Relaxed surfaces of LaMoN3 (Pna21)

Miller indices refer to the conventional cell with roughly a = 5.7 Å, b = 5.7 Å, c = 8.1 Å. A slab's termination, or an adsorbate's site, needn't be the most stable one. Unless it was free, the lattice is the bulk crystal's, which may come from another functional.

A (010) slab (8 La, 8 Mo and 24 N atoms), relaxed in r2SCAN with the first 16 atoms held:
40
Lattice="5.6811 0 0 0 8.2059 0 0 0 27.2366" pbc="T T F"
N 2.873 6.17 11.872
La 0.17 1.926 12.184
La 5.511 6.029 12.239
Mo 2.657 7.956 12.167
Mo 3.024 3.853 12.255
N 2.808 2.067 12.551
N 1.147 4.344 13.448
N 1.304 7.947 13.438
N 3.988 4.344 13.789
N 4.145 7.947 13.798
N 5.649 2.067 14.686
Mo 0.183 3.853 14.982
La 2.67 6.029 14.998
La 3.011 1.926 15.053
Mo 5.498 7.956 15.069
N 0.033 6.17 15.365
N 1.826 4.099 8.349
N 3.985 8.112 8.451
N 5.663 2.051 9.25
La 3.007 2 9.374
Mo 0.415 3.893 9.423
La 2.819 6.09 9.435
Mo 5.415 8.057 9.509
N 0.079 6.158 9.552
N 1.805 0.195 10.541
N 4.1 3.949 10.751
N 1.296 3.846 10.991
N 4.613 0.07 11.133
N 1.773 0.07 16.104
N 4.136 3.846 16.245
N 1.259 3.949 16.486
N 4.646 0.195 16.695
N 2.919 6.158 17.684
Mo 2.574 8.057 17.727
Mo 3.256 3.893 17.814
La 5.659 6.09 17.802
La 0.166 2 17.863
N 2.823 2.051 17.986
N 1.144 8.112 18.786
N 4.667 4.099 18.887

A (111) slab (24 La, 24 Mo and 72 N atoms), relaxed in r2SCAN with the first 46 atoms held:
120
Lattice="9.9504 0 0 3.5839 14.672 0 0 0 26.473" pbc="T T F"
N 10.255 6.456 11.414
N 7.072 13.792 11.414
La 6.579 3.006 11.464
La 4.956 6.703 11.499
La 3.395 10.342 11.464
La 11.723 14.039 11.499
N 1.513 3.142 11.848
N 8.28 10.478 11.848
N 2.883 5.711 12.368
N 9.65 13.047 12.368
N 8.839 1.925 12.472
Mo 11.561 7.082 12.522
N 5.656 9.261 12.472
Mo 8.378 14.418 12.522
N 3.864 1.746 12.618
Mo 3.153 3.459 12.578
N 10.631 9.082 12.618
Mo 9.92 10.795 12.578
N 7.858 5.288 12.713
N 4.675 12.624 12.713
N 5.28 4.206 13.253
N 12.047 11.542 13.253
La 1.604 0.543 13.477
La 9.931 4.24 13.512
La 8.371 7.879 13.477
La 6.748 11.576 13.512
N 6.488 0.892 13.686
N 3.305 8.228 13.686
N 5.86 6.873 14.039
N 12.627 14.209 14.039
Mo 8.128 1.544 14.143
Mo 6.586 5.166 14.087
Mo 4.945 8.88 14.143
Mo 3.403 12.502 14.087
N 10.835 6.694 14.185
N 7.652 14.03 14.185
N 2.69 3.689 14.382
N 9.458 11.025 14.382
N 7.666 3.266 14.727
N 4.482 10.602 14.727
N 10.255 2.056 15.009
N 7.072 9.392 15.009
La 4.956 2.303 15.094
La 3.395 5.943 15.059
La 11.723 9.639 15.094
La 10.163 13.279 15.059
N 5.858 4.017 7.563
N 10.435 10.631 7.945
N 5.183 0.78 8.097
La 8.09 3.869 8.099
La 5.295 10.853 8.255
N 11.521 7.498 8.429
N 8.91 6.129 8.839
N 3.135 10.054 8.796
N 5.999 13.245 8.889
Mo 5.058 4.701 8.998
N 3.956 6.22 8.958
Mo 11.488 11.501 9.003
Mo 6.593 0.506 9.088
N 1.134 2.678 9.091
Mo 3.09 8.066 9.077
N 7.626 10.069 9.122
N 10.676 13.377 9.107
N 8.187 1.761 9.379
N 5.303 8.605 9.636
La 9.782 8.763 9.568
La 3.359 1.224 9.698
La 1.79 5.037 9.869
La 8.352 12.263 9.906
N 3.341 12.608 9.973
N 6.537 5.076 10.072
N 4.062 3.553 10.15
Mo 9.99 2.094 10.353
Mo 5.06 13.045 10.426
Mo 8.473 5.792 10.508
Mo 6.696 9.287 10.523
N 9.076 4.025 10.563
N 10.846 10.952 10.594
N 5.656 11.22 10.603
N 5.84 0.732 10.77
N 0.8 0.464 10.867
N 2.762 8.04 10.877
N 7.717 7.726 11.017
N 8.3 6.07 15.339
N 5.112 13.41 15.385
N 2.897 1.348 15.921
N 9.645 8.602 15.961
N 12.29 12.273 16.005
Mo 1.544 2.724 16.158
N 10.582 4.594 16.155
N 5.898 4.728 16.156
Mo 9.904 6.359 16.237
Mo 8.327 9.979 16.205
N 7.475 11.971 16.221
Mo 6.748 13.664 16.186
N 7.893 1.125 16.382
N 4.638 8.37 16.606
N 5.242 0.079 16.856
La 8.398 3.564 16.922
N 2 7.101 16.946
La 6.817 7.175 16.987
La 3.692 14.508 17.055
La 5.187 10.743 17.151
N 3.479 3.693 17.272
Mo 6.698 0.72 17.695
Mo 5.073 4.292 17.742
N 7.578 9.477 17.748
N 10.651 10.667 17.678
N 0.946 2.134 17.773
Mo 11.815 12.081 17.804
N 9.128 6.537 17.87
Mo 3.548 7.473 17.902
N 6.058 14.025 17.861
N 6.071 2.584 18.287
La 3.342 1.402 18.355
N 11.246 13.934 18.393
N 4.871 6.031 18.457
La 10.462 8.553 18.537
N 3.449 11.745 18.505
N 2.94 8.506 19.15

A (100) slab (8 La, 8 Mo and 24 N atoms), relaxed in r2SCAN with the first 16 atoms held:
40
Lattice="5.6281 0 0 0 8.2059 0 0 0 26.7706" pbc="T T F"
Mo 5.584 0.25 11.782
La 2.787 2.177 11.795
N 0.339 6.139 11.933
N 5.289 2.036 11.998
Mo 0.044 4.353 12.149
La 2.841 6.28 12.135
N 1.577 3.862 13.113
N 1.587 0.259 13.27
N 4.401 4.362 13.501
N 4.391 7.965 13.658
Mo 2.858 0.25 14.622
La 0.027 2.177 14.635
N 3.153 2.036 14.838
N 2.475 6.139 14.773
Mo 2.77 4.353 14.989
La 5.601 6.28 14.976
N 4.303 4.172 8.082
N 4.592 8.123 8.212
La 5.543 2.246 8.905
N 2.48 6.239 9.1
Mo 3.128 0.059 9.169
N 2.91 1.914 9.17
Mo 2.963 4.387 9.278
La 0.066 6.103 9.301
N 1.105 3.91 10.119
N 0.971 0.199 10.312
N 3.931 4.387 10.809
N 3.884 8.058 10.89
N 1.07 3.955 15.881
N 1.117 0.284 15.962
N 3.785 4.302 16.458
N 3.919 8.013 16.652
Mo 0.149 0.284 17.493
La 2.88 2.001 17.47
Mo 0.314 4.162 17.602
N 0.096 6.017 17.601
N 5.294 2.136 17.67
La 2.728 6.349 17.865
N 1.778 4.02 18.559
N 1.489 0.069 18.689

A (110) slab (12 La, 12 Mo and 36 N atoms), relaxed in r2SCAN with the first 32 atoms held:
60
Lattice="7.9969 0 0 0 8.2059 0 0 0 28.2606" pbc="T T F"
N 3.906 4.344 11.818
N 2.196 2.067 11.867
N 6.241 6.17 11.913
N 4.024 7.947 11.922
Mo 1.819 7.956 12.033
Mo 5.879 7.956 11.971
Mo 2.142 3.853 12.229
N 5.717 2.067 12.349
N 7.934 3.844 12.341
Mo 6.078 3.853 12.291
N 0.055 0.241 12.444
N 1.765 6.17 12.395
La 3.897 6.029 13.991
La 7.857 6.029 14.03
N 2.208 3.844 14.084
N 5.684 4.344 14.059
N 2.313 0.241 14.201
La 0.14 1.926 14.231
N 5.789 7.947 14.177
La 4.1 1.926 14.27
N 7.942 4.344 15.817
N 6.232 2.067 15.866
N 2.28 6.17 15.911
N 0.063 7.947 15.92
Mo 1.918 7.956 15.969
Mo 5.855 7.956 16.031
Mo 6.178 3.853 16.227
N 1.756 2.067 16.348
N 3.973 3.844 16.339
Mo 2.117 3.853 16.29
N 4.091 0.241 16.442
N 5.801 6.17 16.393
N 7.903 4.023 7.936
N 3.894 4.021 8.099
Mo 1.948 3.736 8.35
Mo 5.99 4.254 8.323
N 5.906 5.954 8.685
N 1.981 2.066 8.792
N 6.049 3.559 10.033
N 1.785 4.521 10.018
La 3.816 6.009 10.1
La 7.914 6.131 10.06
La 4.095 1.936 10.228
N 1.754 7.821 10.21
N 6.256 0.296 10.25
La 0.018 1.944 10.299
N 1.741 4.399 18.01
La 3.902 6.039 18.032
La 7.979 6.047 17.962
N 6.243 3.718 18.051
N 6.212 0.418 18.243
La 4.181 1.906 18.16
La 0.083 2.028 18.201
N 1.948 7.661 18.228
N 6.016 6.168 19.469
N 2.091 1.851 19.576
Mo 2.006 0.151 19.937
Mo 6.049 7.839 19.911
N 4.103 8.124 20.161
N 0.094 8.126 20.325
